Relaxed crystal structures

Ni4AlSi3 (R3), relaxed in PBEsol:
{"group": "R3", "cell": {"a": 6.285, "c": 7.9}, "sites": [["Ni", "3a", 0, 0, 0], ["Ni", "9b", 0.025, 0.2607, 0.4574], ["Al", "3a", 0, 0, 0.6922], ["Si", "9b", 0.099, 0.7049, 0.8955]]}

Ti2NiSi2 (Immm), relaxed in r2SCAN:
{"group": "Immm", "cell": {"a": 3.595, "b": 5.024, "c": 7.636}, "sites": [["Ti", "4i", 0, 0, 0.2984], ["Ni", "2b", 0, 0.5, 0.5], ["Si", "4g", 0, 0.2677, 0]]}

Ni4AlSi3 (Pm), relaxed in r2SCAN:
{"group": "Pm", "cell": {"a": 5.279, "b": 3.213, "c": 5.723, "beta": 90.17}, "sites": [["Ni", "1a", 0.008, 0, 0.188], ["Ni", "1a", 0.5193, 0, 0.3042], ["Ni", "1b", 0.5113, 0.5, 0.6952], ["Ni", "1b", 0.9877, 0.5, 0.8238], ["Al", "1a", 0.1898, 0, 0.5828], ["Si", "1a", 0.6861, 0, 0.9252], ["Si", "1b", 0.3194, 0.5, 0.076], ["Si", "1b", 0.8266, 0.5, 0.4283]]}
